Relaxed point defects in KBaPrWO6 (F-43m)

Each is one defect in a periodic cell, named by the atoms that it adds and removes. Nearby atoms may have rearranged, and its site needn't be the most stable one. Unless it was free, the lattice is the bulk crystal's, which may come from another functional.

O in place of one K atom (Ba6K5O37Pr6W6, charge -3), loosely relaxed in r2SCAN:
60
Lattice="8.5595 4.2798 -4.2798 4.2798 -8.5595 -4.2798 -4.2798 -4.2798 -8.5595" pbc="T T T"
W 6.357 -6.389 -14.875
O 8.24 -6.23 -14.789
O 6.522 -8.306 -14.698
O 2.978 -10.883 -13.131
K 4.305 -8.571 -12.891
O 6.245 -6.247 -12.94
Ba 4.273 -4.317 -12.794
K 8.55 -4.296 -12.768
O 10.615 -6.445 -12.726
O 2.017 -6.355 -12.575
O 6.404 -2.265 -12.592
Pr 1.899 -10.81 -11.164
O 2.174 -8.403 -10.794
O 8.73 -6.68 -10.833
Pr 2.106 -2.092 -10.756
O 4.013 -6.357 -10.701
O 10.475 -4.551 -10.69
W 6.448 -2.191 -10.678
O 8.342 -2.066 -10.672
O 6.268 -0.262 -10.66
O 0.156 -6.536 -10.602
Pr 6.397 -6.489 -10.571
W 2.101 -6.446 -10.615
O 2.011 -4.521 -10.587
O 6.562 -4.125 -10.603
O 4.507 -2.371 -10.648
Ba 4.088 -8.835 -8.789
O 2.12 -6.554 -8.725
O 6.405 -2.167 -8.722
K 4.312 -4.329 -8.567
K 8.528 -0.057 -8.597
Ba 4.371 0.009 -8.615
Ba 0.144 -4.452 -8.461
Ba 8.488 -4.278 -8.52
O 6.676 -6.287 -8.346
O 2.097 -2.286 -8.332
O 10.518 -2.205 -8.203
O 4.619 -6.838 -7.224
O 8.436 -6.154 -6.627
O 6.532 0.163 -6.509
W 6.373 2.099 -6.504
O 0.174 -2.41 -6.373
W 2.066 -2.223 -6.433
Pr 6.366 -2.169 -6.374
O 4.007 -2.032 -6.397
O 1.904 -0.303 -6.435
O 10.486 -0.166 -6.399
W 6.346 -6.458 -6.315
O 6.248 -4.52 -6.333
O 2.307 -4.177 -6.35
O 8.686 -2.261 -6.277
Pr 2.634 -6.578 -6.172
O 4.871 -6.333 -4.877
O 6.403 2.001 -4.576
O 2.104 -2.176 -4.467
Ba 4.169 -3.984 -4.162
K 4.253 0.086 -4.211
O -0.276 -2.045 -2.322
O 2.424 0.223 -2.155
Pr 2.028 -2.034 -2.07

O in place of one K atom (Ba6K5O37Pr6W6, charge +2, atomic moments summing to 0.9 μB), loosely relaxed in r2SCAN:
60
Lattice="8.5595 4.2798 -4.2798 4.2798 -8.5595 -4.2798 -4.2798 -4.2798 -8.5595" pbc="T T T"
O 6.766 -8.502 -15.589
W 6.418 -6.161 -14.968
O 6.17 -4.426 -14.568
O 6.555 -6.904 -13.205
O 2.341 -10.654 -13.12
K 4.235 -8.577 -12.8
O 2.088 -6.556 -12.586
Ba 4.24 -4.224 -12.596
O 6.4 -2.163 -12.588
Pr 2.076 -10.771 -10.841
O -0.254 -10.431 -10.764
Pr 6.47 -6.482 -10.772
O 4.082 -6.389 -10.752
O 2.063 -4.532 -10.768
W 2.124 -6.509 -10.657
O 6.463 -4.111 -10.717
W 6.424 -2.159 -10.686
O 8.365 -2.155 -10.698
O 6.415 -0.256 -10.678
O 2.219 -8.402 -10.56
O 0.204 -6.52 -10.618
O 4.48 -2.25 -10.582
Pr 2.053 -2.328 -10.508
O 8.869 -6.409 -10.419
O 2.196 -6.36 -8.746
O 6.471 -2.133 -8.733
K 0 -8.461 -8.568
Ba 4.34 -8.468 -8.625
Ba 8.337 -4.263 -8.58
Ba 4.246 -0.251 -8.609
K 4.32 -4.335 -8.506
O 6.367 -6.37 -8.414
Ba 0.007 -4.399 -8.449
O 6.164 1.733 -8.418
O 11.393 -4.507 -8.335
O 2.037 -2.061 -8.303
O 2.097 -8.833 -6.768
W 6.415 2.127 -6.683
O 8.398 -6.241 -6.629
W 6.443 -6.376 -6.468
O 2.161 -4.096 -6.498
O 4.08 -2.115 -6.47
O 4.549 -6.395 -6.408
O 6.394 -4.428 -6.449
O 8.87 -2.417 -6.424
Pr 6.471 -2.072 -6.361
Pr 2.2 -6.499 -6.342
O 0.203 -2.192 -6.286
W 2.122 -2.186 -6.329
O 2.115 -0.256 -6.269
O 6.543 0.359 -5.947
K -0.003 -4.277 -4.381
Ba 4.342 -4.22 -4.373
O 2.243 -2.306 -4.438
K 4.241 -0.043 -4.263
O 6.768 2.746 -4.338
O 2.089 -6.075 -4.007
O -0.257 -2.087 -2.404
O 2.297 0.276 -2.226
Pr 2.074 -2.005 -2.076

O in place of one K atom (Ba6K5O37Pr6W6, charge -2, atomic moments summing to 0.9 μB), loosely relaxed in r2SCAN:
60
Lattice="8.5595 4.2798 -4.2798 4.2798 -8.5595 -4.2798 -4.2798 -4.2798 -8.5595" pbc="T T T"
W 6.361 -6.396 -14.896
O 8.245 -6.272 -14.803
O 6.478 -8.326 -14.739
O 3.038 -10.803 -13.136
O 6.272 -6.301 -12.932
K 4.311 -8.499 -12.849
Ba 4.262 -4.332 -12.812
K 8.552 -4.312 -12.786
O 2.038 -6.362 -12.575
O 6.427 -2.302 -12.579
Pr 1.927 -10.812 -11.147
O 2.165 -8.404 -10.781
O 8.715 -6.66 -10.812
Pr 2.162 -2.102 -10.758
O 4.013 -6.355 -10.694
O 10.488 -4.542 -10.699
O 4.494 -2.359 -10.663
W 6.454 -2.193 -10.678
O 8.352 -2.093 -10.651
O 6.296 -0.272 -10.674
O 0.153 -6.528 -10.629
Pr 6.385 -6.479 -10.595
W 2.095 -6.447 -10.619
O 2.003 -4.516 -10.581
O 6.548 -4.135 -10.559
Ba 4.074 -8.845 -8.769
O 2.097 -6.549 -8.725
O 6.392 -2.162 -8.724
K 4.281 -4.265 -8.569
Ba 8.561 -4.178 -8.583
Ba 4.352 0.024 -8.609
K 8.525 -0.047 -8.591
Ba 0.144 -4.46 -8.443
O 6.322 2.105 -8.44
O 6.816 -6.342 -8.257
O 2.081 -2.256 -8.334
O 10.545 -2.187 -8.228
O 4.654 -6.719 -7.329
O 8.339 -6.215 -6.719
O 8.272 2.219 -6.587
O 6.514 0.168 -6.481
W 6.364 2.096 -6.494
O 2.289 -4.172 -6.364
O 0.166 -2.396 -6.355
W 2.062 -2.216 -6.428
Pr 6.36 -2.175 -6.381
O 3.999 -2.04 -6.399
O 1.903 -0.294 -6.4
O 10.496 -0.187 -6.375
W 6.314 -6.457 -6.266
O 6.235 -4.524 -6.319
O 8.692 -2.257 -6.297
Pr 2.64 -6.567 -6.225
O 4.877 -6.403 -4.895
O 6.374 2.025 -4.558
O 2.109 -2.19 -4.459
Ba 4.173 -4.011 -4.17
K 4.259 0.012 -4.215
Pr 2.022 -2.048 -2.065
O 2.35 0.221 -2.09

O in place of one Ba atom (Ba5K6O37Pr6W6, charge -2), loosely relaxed in r2SCAN:
60
Lattice="8.5595 4.2798 -4.2798 4.2798 -8.5595 -4.2798 -4.2798 -4.2798 -8.5595" pbc="T T T"
W 6.453 -6.385 -15.009
O 6.708 -8.298 -14.914
O 6.34 -6.351 -13.075
O 2.332 -10.696 -13.014
Ba 4.305 -4.312 -12.918
K 4.295 -8.468 -12.76
O 2.117 -6.359 -12.71
K 4.364 0.072 -12.653
O 0.095 -6.488 -10.864
O 4.522 -2.319 -10.899
O 2.116 -8.286 -10.828
O 8.618 -6.808 -10.774
W 2.04 -6.382 -10.763
O 3.957 -6.173 -10.791
O 10.187 -4.649 -10.76
O 1.862 -4.439 -10.774
O 6.55 -4.103 -10.797
W 6.463 -2.16 -10.793
O 8.379 -2.08 -10.761
O -0.176 -10.482 -10.747
Pr 2.211 -2.13 -10.742
O 6.322 -0.238 -10.702
Pr 2.251 -10.602 -10.622
Pr 6.298 -6.533 -10.603
O 1.959 -6.331 -8.862
O 6.39 -2.212 -8.86
K -0.123 -8.52 -8.668
Ba 8.586 -4.233 -8.693
K 4.275 -4.288 -8.583
O -2.082 -6.355 -8.462
Ba 0.085 -4.352 -8.511
Ba 4.284 -0.024 -8.52
O 2.162 -2.313 -8.425
O 10.767 -2.189 -8.406
O 6.688 -6.201 -8.303
O 6.304 1.938 -8.335
O 4.21 -8.004 -6.694
Pr 2.305 -6.654 -6.57
O 8.807 -2.332 -6.555
O 4.088 -2.079 -6.561
O 2.041 -0.331 -6.59
O 4.679 -6.603 -6.464
O 2.356 -4.187 -6.463
O 0.262 -2.46 -6.506
W 2.16 -2.239 -6.476
Pr 6.425 -2.2 -6.465
O 10.545 -0.171 -6.48
W 6.715 -6.302 -6.376
O 8.485 -5.793 -6.362
O 6.421 0.099 -6.371
W 6.293 2.069 -6.434
O 6.036 -4.527 -6.271
O 8.175 2.073 -6.255
O 2.236 -2.26 -4.564
O 6.145 2.132 -4.499
K 0.053 -4.371 -4.357
K 4.325 -0.081 -4.383
Ba 4.198 -4.24 -4.227
Pr 1.923 -1.832 -2.293
O 2.687 0.389 -2.121

O in place of one Ba atom (Ba5K6O37Pr6W6, charge -4), loosely relaxed in r2SCAN:
60
Lattice="8.5595 4.2798 -4.2798 4.2798 -8.5595 -4.2798 -4.2798 -4.2798 -8.5595" pbc="T T T"
O 6.609 -8.297 -14.987
W 6.455 -6.345 -15.011
O 6.424 -6.369 -13.13
K 4.299 -8.407 -12.882
K 8.366 -4.236 -12.884
O 2.462 -10.735 -12.826
Ba 4.493 -4.327 -12.812
O 2.144 -6.173 -12.711
O 6.312 -1.939 -12.685
O 10.212 -6.401 -12.554
K 4.389 0.114 -12.584
O 2.1 -8.264 -10.934
O 0.126 -6.387 -10.858
O 6.412 -3.986 -10.852
O -0.152 -10.534 -10.793
W 2.011 -6.359 -10.78
O 3.989 -6.217 -10.818
W 6.455 -2.105 -10.788
O 1.971 -4.423 -10.697
Pr 2.141 -2.081 -10.732
O 10.333 -4.593 -10.568
O 4.5 -2.086 -10.632
O 6.399 -0.14 -10.568
Pr 2.361 -10.557 -10.484
O 8.512 -6.639 -10.394
Pr 5.88 -7.134 -9.928
O 2.021 -6.402 -8.869
K 4.248 -4.191 -8.753
O 6.6 -2.25 -8.832
Ba 8.461 -4.302 -8.708
Ba 0.004 -4.396 -8.551
K 8.64 -0.236 -8.645
O 5.113 -8.614 -8.47
O 1.978 -2.502 -8.467
Ba 4.177 0.116 -8.538
O 10.701 -2.164 -8.433
O 6.368 -5.888 -8.059
O 4.131 -2.227 -6.839
O 2.169 -0.474 -6.814
Pr 2.379 -6.647 -6.564
O -0.158 -6.341 -6.58
W 2.222 -2.368 -6.57
O 6.186 0.138 -6.558
O 2.411 -4.301 -6.531
Pr 6.429 -2.162 -6.483
O 8.788 -2.217 -6.486
O 10.586 -0.165 -6.517
O 8.414 -5.907 -6.414
O 8.075 2.013 -6.431
W 6.163 2.055 -6.374
O 0.341 -2.55 -6.333
W 6.525 -6.26 -6.178
O 4.646 -6.532 -6.006
O 6.281 -4.383 -5.859
O 2.52 -2.351 -4.686
O 6.333 1.964 -4.457
K 4.417 -0.076 -4.257
Ba 4.218 -4.308 -4.171
Pr 1.646 -1.54 -2.72
O 2.639 0.439 -2.031

O in place of one Ba atom (Ba5K6O37Pr6W6, charge -1, atomic moments summing to 0.8 μB), loosely relaxed in r2SCAN:
60
Lattice="8.5595 4.2798 -4.2798 4.2798 -8.5595 -4.2798 -4.2798 -4.2798 -8.5595" pbc="T T T"
W 6.458 -6.404 -14.993
O 8.377 -6.234 -14.961
O 6.679 -8.319 -14.934
O 4.204 -10.175 -14.758
O 2.023 -10.667 -13.057
O 6.339 -6.368 -13.063
Ba 4.296 -4.326 -12.919
K 8.465 -4.263 -12.91
K 4.335 0.026 -12.756
K 4.313 -8.439 -12.714
O 2.14 -6.405 -12.701
O 6.507 -2.13 -12.71
O 0.118 -6.499 -10.864
O 4.53 -2.317 -10.888
O 2.134 -8.296 -10.795
O 8.659 -6.74 -10.775
O 3.979 -6.188 -10.764
O 1.892 -4.453 -10.796
W 6.446 -2.156 -10.777
W 2.069 -6.397 -10.75
O 10.293 -4.598 -10.688
O 6.567 -4.095 -10.722
Pr 2.232 -2.149 -10.738
O 8.38 -2.052 -10.716
O 6.319 -0.229 -10.741
Pr 2.238 -10.615 -10.605
Pr 6.328 -6.524 -10.597
O 1.95 -6.314 -8.852
O 6.375 -2.15 -8.844
Ba 8.594 -4.242 -8.652
K 4.265 -4.266 -8.598
Ba 0.077 -4.354 -8.533
Ba 4.287 0.001 -8.525
O 2.231 -2.301 -8.424
O 10.805 -2.196 -8.399
O 6.703 -6.292 -8.259
O 6.366 1.968 -8.309
O 4.205 -7.849 -7.269
O 4.591 -6.723 -6.616
O 0.254 -2.408 -6.598
O 8.807 -2.335 -6.553
O 2.066 -0.313 -6.58
Pr 2.141 -6.554 -6.543
O 2.327 -4.182 -6.467
W 2.159 -2.213 -6.48
Pr 6.419 -2.184 -6.456
O 4.091 -2.081 -6.509
O 10.554 -0.186 -6.483
W 6.74 -6.326 -6.359
O 6.031 -4.56 -6.376
W 6.327 2.09 -6.409
O 6.498 0.132 -6.337
O 8.217 2.186 -6.197
O 2.186 -2.268 -4.578
O 6.142 2.133 -4.472
K 4.316 -0.093 -4.375
K 0.028 -4.336 -4.334
Ba 4.224 -4.244 -4.225
Pr 2.001 -1.968 -2.28
O 2.578 0.351 -2.054

O in place of one Ba atom (Ba5K6O37Pr6W6, charge -3, atomic moments summing to 0.8 μB), loosely relaxed in r2SCAN:
60
Lattice="8.5595 4.2798 -4.2798 4.2798 -8.5595 -4.2798 -4.2798 -4.2798 -8.5595" pbc="T T T"
O 6.554 -8.304 -14.975
W 6.423 -6.356 -14.961
O 8.368 -6.292 -15.03
O 6.416 -6.405 -13.052
O 2.331 -10.658 -12.875
K 4.249 -8.481 -12.862
K 8.384 -4.251 -12.869
Ba 4.418 -4.29 -12.838
O 2.058 -6.237 -12.69
O 6.312 -2.059 -12.686
K 4.35 0.073 -12.684
O 10.302 -6.405 -12.559
O 2.046 -8.278 -10.879
O 0.078 -6.398 -10.815
W 2.029 -6.375 -10.753
O 3.96 -6.233 -10.821
O 6.392 -4.074 -10.802
W 6.422 -2.163 -10.768
O 8.366 -2.109 -10.836
O 1.929 -4.442 -10.681
Pr 2.114 -2.103 -10.729
Pr 2.268 -10.597 -10.552
O 4.483 -2.145 -10.639
O 6.371 -0.2 -10.616
O 8.584 -6.567 -10.452
O 10.419 -4.575 -10.515
Pr 6.182 -6.792 -10.287
O 1.993 -6.412 -8.848
O 6.569 -2.261 -8.822
K 4.212 -4.229 -8.676
Ba 8.502 -4.264 -8.641
K 8.61 -0.157 -8.617
Ba 4.216 0.083 -8.551
Ba -0.008 -4.368 -8.53
O 1.964 -2.44 -8.457
O 10.664 -2.126 -8.373
O 6.352 -5.935 -8.143
O 4.081 -2.158 -6.784
O 2.106 -0.404 -6.784
O 2.296 -4.249 -6.587
W 2.166 -2.304 -6.552
Pr 2.269 -6.573 -6.526
O 8.366 -6.026 -6.459
Pr 6.395 -2.143 -6.46
O 6.273 0.168 -6.536
O 8.189 2.086 -6.488
O 0.277 -2.435 -6.353
O 8.766 -2.194 -6.422
O 10.595 -0.159 -6.43
W 6.292 2.094 -6.396
W 6.455 -6.283 -6.257
O 4.567 -6.493 -6.137
O 6.264 -4.396 -5.973
O 2.418 -2.458 -4.668
O 6.432 1.938 -4.477
O 1.581 0.019 -4.285
K 4.403 -0.028 -4.266
Ba 4.244 -4.336 -4.182
Pr 1.933 -1.763 -2.531
O 2.464 0.393 -1.922

O in place of one Pr atom (Ba6K6O37Pr5W6, charge +1), loosely relaxed in r2SCAN:
60
Lattice="8.5595 4.2798 -4.2798 4.2798 -8.5595 -4.2798 -4.2798 -4.2798 -8.5595" pbc="T T T"
W 6.435 -6.412 -14.976
O 8.28 -6.385 -15.02
O 6.382 -8.326 -14.928
O 6.361 -4.462 -14.942
O 2.384 -10.407 -13.106
O 6.473 -6.403 -13.01
K 4.253 -8.535 -12.862
Ba 4.249 -4.349 -12.886
O 2.088 -6.367 -12.643
O 6.39 -2.176 -12.577
O 4.077 -6.288 -10.755
O 2.172 -8.247 -10.675
Pr 6.406 -6.63 -10.721
W 2.151 -6.407 -10.707
O 0.2 -6.341 -10.689
O 2.162 -4.416 -10.661
W 6.474 -2.378 -10.703
O 8.753 -6.535 -10.579
O 10.558 -4.467 -10.643
O 6.462 -4.165 -10.565
Pr 2.209 -2.12 -10.627
O 4.627 -1.918 -10.643
O 6.499 -1.9 -8.852
O 2.162 -6.369 -8.751
Ba 4.574 0.334 -8.847
Ba 3.935 -8.806 -8.744
K 0.114 -8.675 -8.692
K 4.284 -4.458 -8.566
Ba 0.043 -4.31 -8.625
Ba 8.687 -4.405 -8.494
K 8.598 -0.028 -8.518
O 6.363 -6.446 -8.347
O 10.571 -2.143 -8.325
O 1.832 -2.186 -8.238
O 6.394 2.122 -8.23
O -2.225 -3.963 -6.781
O -1.805 -2.667 -6.788
O 8.38 -6.403 -6.582
W 6.443 -6.488 -6.476
O -0.262 -6.23 -6.493
O 4.079 -1.885 -6.483
Pr 2.165 -6.423 -6.397
O 6.395 -4.496 -6.412
O 2.133 -3.999 -6.4
O -0.544 -2.549 -6.374
W 2.314 -2.136 -6.424
Pr 6.482 -2.144 -6.449
O 1.666 -0.347 -6.399
W 6.422 2.128 -6.368
O 8.343 2.273 -6.372
O 4.524 -6.454 -6.313
O 8.735 -2.117 -6.303
O 6.523 0.219 -6.294
O 1.87 -2.133 -4.575
O 6.464 2.197 -4.398
K 4.255 -8.565 -4.31
K 4.455 0.033 -4.202
Ba 4.623 -4.563 -4.003
Pr 2.128 -2.166 -2.191
O 2.214 0.23 -1.913

O in place of one Pr atom (Ba6K6O37Pr5W6, charge -1), loosely relaxed in r2SCAN:
60
Lattice="8.5595 4.2798 -4.2798 4.2798 -8.5595 -4.2798 -4.2798 -4.2798 -8.5595" pbc="T T T"
O 8.245 -6.524 -15.192
O 6.23 -8.309 -15.009
W 6.407 -6.366 -15.012
O 6.531 -4.437 -15.012
O 6.583 -6.431 -13.058
O 2.512 -10.122 -12.935
K 4.407 -8.378 -12.867
K 8.552 -4.304 -12.859
Ba 4.278 -4.239 -12.771
K 4.315 -0.026 -12.766
O 2.065 -6.422 -12.609
O 6.349 -2.31 -12.641
O 10.576 -6.322 -12.502
O 2.806 -10.916 -11.708
O 8.386 -2.408 -10.796
O 4.048 -6.486 -10.744
Pr 6.433 -6.509 -10.745
W 2.117 -6.355 -10.681
O 0.162 -6.151 -10.662
O 2.248 -4.414 -10.735
W 6.47 -2.218 -10.718
O 6.606 -0.392 -10.678
O 10.788 -4.477 -10.558
O 6.295 -4.203 -10.646
Pr 2.155 -2.091 -10.648
O 4.522 -2.077 -10.594
O 1.9 -8.179 -10.522
O 8.747 -6.322 -10.418
Ba 4.674 0.341 -8.989
Ba 3.889 -8.826 -8.927
O 2.207 -6.24 -8.718
K 4.325 -4.295 -8.668
O 6.54 -2.274 -8.748
Ba 8.598 -4.249 -8.599
K 8.472 0.043 -8.58
Ba -0.011 -4.326 -8.468
O 6.155 -6.722 -8.294
O 2.156 -2.306 -8.28
O 10.384 -2.099 -8.339
O -0.266 -1.841 -6.787
O 8.321 -6.515 -6.594
W 6.421 -6.464 -6.506
O 6.497 -4.551 -6.53
O 2.04 -0.345 -6.487
O 6.242 0.202 -6.473
Pr 2.209 -6.412 -6.385
W 2.257 -2.22 -6.407
Pr 6.461 -2.137 -6.423
O 8.321 2.025 -6.391
W 6.403 2.146 -6.365
O 1.766 -4.041 -6.332
O 4.037 -2.378 -6.186
O 8.731 -1.94 -6.18
O 4.555 -6.315 -6.032
O 1.744 -2.073 -4.56
O 6.537 2.05 -4.41
K 4.42 0.034 -4.26
Ba 4.581 -4.464 -3.96
Pr 2.102 -2.086 -2.182
O 2.119 0.293 -1.662

O in place of one W atom (Ba6K6O37Pr6W5, charge +2, atomic moments summing to 1.7 μB), loosely relaxed in r2SCAN:
60
Lattice="8.5595 4.2798 -4.2798 4.2798 -8.5595 -4.2798 -4.2798 -4.2798 -8.5595" pbc="T T T"
O 8.373 -6.47 -15.185
O 6.271 -8.304 -14.975
W 6.428 -6.391 -14.991
O 3.677 -10.5 -14.187
O 2.949 -10.746 -13.12
O 6.606 -6.414 -13.049
K 4.352 -8.328 -12.763
Ba 4.237 -4.231 -12.802
O 10.557 -6.457 -12.644
O 1.985 -6.397 -12.625
O 6.283 -2.195 -12.625
O -1.952 -8.719 -10.759
O 4.032 -6.341 -10.832
O 8.359 -2.211 -10.793
O 6.482 -0.216 -10.817
Pr 2.124 -10.735 -10.664
O 2.096 -8.339 -10.749
W 2.111 -6.399 -10.717
Pr 6.401 -6.422 -10.74
O 10.75 -4.511 -10.747
O 2.08 -4.445 -10.693
W 6.414 -2.139 -10.707
O 0.185 -6.333 -10.573
O 6.342 -4.058 -10.642
Pr 2.172 -2.109 -10.648
O 4.45 -2.059 -10.585
O 8.725 -6.318 -10.548
O 2.239 -6.445 -8.784
O 6.514 -2.064 -8.802
Ba 4.1 -8.683 -8.648
K -0.012 -8.567 -8.578
K 4.267 -4.269 -8.565
Ba 8.581 -4.184 -8.632
Ba 4.296 -0.013 -8.518
Ba 0.155 -4.44 -8.449
O 10.588 -2.16 -8.36
O 5.995 -6.637 -8.305
O 2.018 -2.179 -8.335
O 5.923 -6.87 -6.884
O 4.08 -2.204 -6.527
Pr 2.141 -6.456 -6.42
O 4.6 -6.538 -6.42
O 6.92 -4.34 -6.434
O 2.136 -4.105 -6.43
W 2.151 -2.15 -6.411
Pr 6.457 -2.142 -6.425
O 2.201 -0.225 -6.446
O 6.283 0.216 -6.416
W 6.371 2.126 -6.388
O 8.289 2.052 -6.45
O 0.229 -2.117 -6.264
O 8.842 -1.851 -6.27
O 2.281 -2.18 -4.492
O 6.407 2.152 -4.46
K 0.015 -4.275 -4.274
Ba 4.273 -4.203 -4.263
K 4.273 -0.079 -4.346
K 8.489 4.198 -4.26
O 1.846 0.269 -2.375
Pr 2.11 -2.174 -2.143

O in place of one W atom (Ba6K6O37Pr6W5, charge -2), loosely relaxed in r2SCAN:
60
Lattice="8.5595 4.2798 -4.2798 4.2798 -8.5595 -4.2798 -4.2798 -4.2798 -8.5595" pbc="T T T"
O 6.521 -8.324 -14.964
W 6.449 -6.433 -15.006
O 6.365 -4.486 -14.938
O 8.352 -6.359 -14.817
O 6.327 -6.397 -13.051
O 1.929 -10.709 -12.906
K 4.215 -8.62 -12.904
Ba 4.329 -4.291 -12.831
O 2.096 -6.375 -12.616
O 6.43 -2.148 -12.63
O 4.076 -6.428 -10.82
Pr 2.157 -10.684 -10.678
O 2.14 -8.337 -10.712
W 2.168 -6.403 -10.677
Pr 6.42 -6.442 -10.727
O 2.213 -4.501 -10.654
O 6.418 -4.068 -10.715
O 0.027 -2.14 -10.708
Pr 2.189 -2.142 -10.694
O 4.544 -2.145 -10.719
W 6.431 -2.14 -10.699
O 8.366 -2.14 -10.688
O 6.413 -0.212 -10.686
O 0.238 -6.375 -10.631
O 8.794 -6.343 -10.647
Ba -0.276 -3.958 -8.876
O 2.292 -6.48 -8.752
O 6.404 -2.118 -8.773
K -0.001 -8.554 -8.557
K -4.251 -4.28 -8.564
K 4.293 -4.289 -8.55
Ba 4.394 -8.529 -8.55
O 6.192 -6.46 -8.494
Ba 4.335 -0.004 -8.542
O 6.377 2.105 -8.35
O 2.218 -2.19 -8.337
Ba 8.213 -4.62 -8.217
O 2.305 -8.767 -6.483
O 0.239 -2.221 -6.47
O 8.798 -2.199 -6.51
O 2.082 -0.223 -6.469
O 8.355 2 -6.47
O 4.502 -6.461 -6.41
O 5.831 -6.473 -6.415
Pr 2.019 -6.413 -6.424
O 6.194 -4.334 -6.403
O 2.31 -4.086 -6.356
W 2.171 -2.162 -6.434
Pr 6.425 -2.114 -6.4
O 4.075 -2 -6.402
O 6.345 0.219 -6.441
W 6.447 2.168 -6.404
O 2.128 -2.124 -4.502
O 6.513 2.133 -4.513
K -0.001 -4.279 -4.283
Ba 4.422 -4.31 -4.332
K 4.219 0.064 -4.22
O 2.324 -6.355 -4.067
Pr 2.158 -2.167 -2.158
O 1.932 0.076 -2.15

O in place of one W atom (Ba6K6O37Pr6W5, charge -1, atomic moments summing to 0.8 μB), loosely relaxed in r2SCAN:
60
Lattice="8.5595 4.2798 -4.2798 4.2798 -8.5595 -4.2798 -4.2798 -4.2798 -8.5595" pbc="T T T"
O 6.479 -8.338 -14.969
W 6.438 -6.43 -15.016
O 4.238 -10.666 -14.939
O 8.349 -6.388 -14.854
O 6.376 -4.494 -14.947
O 6.328 -6.401 -13.065
O 2.051 -10.723 -12.872
K 4.212 -8.61 -12.882
Ba 4.313 -4.29 -12.857
O 2.08 -6.373 -12.615
O 6.417 -2.137 -12.621
O 4.059 -6.374 -10.803
Pr 6.41 -6.441 -10.76
O 2.15 -8.325 -10.711
W 2.147 -6.397 -10.68
O 8.784 -6.337 -10.686
O 2.132 -4.477 -10.656
O 10.834 -4.483 -10.74
O 6.411 -4.056 -10.709
O 4.477 -2.155 -10.72
Pr 2.21 -2.137 -10.687
W 6.428 -2.137 -10.702
O 8.349 -2.131 -10.689
O 6.389 -0.222 -10.682
Pr 2.157 -10.676 -10.644
O 0.223 -6.389 -10.605
O 2.261 -6.454 -8.754
O 6.387 -2.132 -8.783
Ba -0.208 -4.099 -8.714
K -0.004 -8.562 -8.577
K -4.233 -4.26 -8.566
Ba 4.4 -8.499 -8.529
O 6.304 -6.456 -8.539
K 4.31 -4.312 -8.545
Ba 4.331 0.006 -8.533
Ba 8.269 -4.483 -8.376
O 10.856 -2.098 -8.358
O 2.176 -2.196 -8.349
O 6.405 2.116 -8.339
O 8.789 -2.184 -6.535
O 2.078 -0.233 -6.477
O 4.498 -6.485 -6.413
O 5.832 -6.508 -6.426
Pr 2.052 -6.421 -6.425
O 6.311 -4.344 -6.423
O 2.303 -4.094 -6.368
O 0.237 -2.262 -6.444
W 2.16 -2.167 -6.431
Pr 6.419 -2.117 -6.4
O 4.072 -2.034 -6.43
O 6.361 0.23 -6.431
O 8.349 2.043 -6.416
W 6.43 2.167 -6.394
O 2.134 -2.119 -4.504
O 6.442 2.145 -4.488
Ba 4.44 -4.357 -4.351
K 0.005 -4.27 -4.264
K 4.213 0.057 -4.24
Pr 2.152 -2.172 -2.165
O 2.017 0.088 -2.131

K in place of one O atom (Ba6K7O35Pr6W6, charge +3), loosely relaxed in r2SCAN:
60
Lattice="8.5595 4.2798 -4.2798 4.2798 -8.5595 -4.2798 -4.2798 -4.2798 -8.5595" pbc="T T T"
O 6.659 -8.343 -14.891
W 6.395 -6.453 -14.948
O 6.307 -4.525 -14.912
O 2.245 -10.722 -13.066
O 6.551 -6.431 -13.056
K 4.249 -8.52 -12.873
Ba 4.29 -4.178 -12.737
O 6.35 -2.149 -12.666
O 2.024 -6.559 -12.648
O 4.071 -6.21 -10.864
O -0.197 -10.507 -10.816
O 8.8 -6.525 -10.766
O 2.024 -4.48 -10.781
O 10.609 -4.486 -10.766
Pr 1.947 -10.596 -10.744
O 0.214 -6.55 -10.735
W 2.186 -6.427 -10.74
Pr 6.429 -6.408 -10.723
O 6.577 -4.032 -10.678
Pr 2.135 -2.106 -10.655
W 6.42 -2.114 -10.723
O 6.226 -0.174 -10.746
O 2.401 -8.343 -10.626
O 4.5 -2.27 -10.623
Ba -0.078 -4.48 -9.008
O 2.167 -6.355 -8.82
O 6.569 -2.06 -8.797
Ba 4.45 0.167 -8.659
K 4.364 -4.369 -8.621
Ba 8.569 -4.277 -8.615
K -0.04 -8.488 -8.536
Ba 4.258 -8.492 -8.435
O 6.379 -6.403 -8.371
O 6.533 1.999 -8.371
O 10.601 -2.157 -8.326
O 1.528 -2.313 -8.079
K 8.476 -0.168 -7.791
O 4.154 -1.701 -6.674
O -0.202 -6.193 -6.582
W 6.426 -6.42 -6.451
O 8.346 -6.299 -6.518
W 2.404 -2.04 -6.47
O 4.506 -6.582 -6.392
Pr 2.161 -6.408 -6.429
O 6.24 -4.505 -6.413
Pr 6.468 -2.187 -6.398
O 1.846 -0.252 -6.444
W 6.425 2.151 -6.382
O 8.347 2.239 -6.417
O 2.603 -3.959 -6.336
O 8.788 -2.338 -6.33
O 6.518 0.227 -6.206
K 0.04 -3.746 -6.032
O 1.774 -2.156 -4.691
O 6.405 2.263 -4.45
Ba 4.338 -4.359 -4.278
K 4.386 0.126 -4.284
Pr 2.117 -2.196 -2.21
O 2.252 0.19 -2.225
K 0.007 -0.023 -0.021
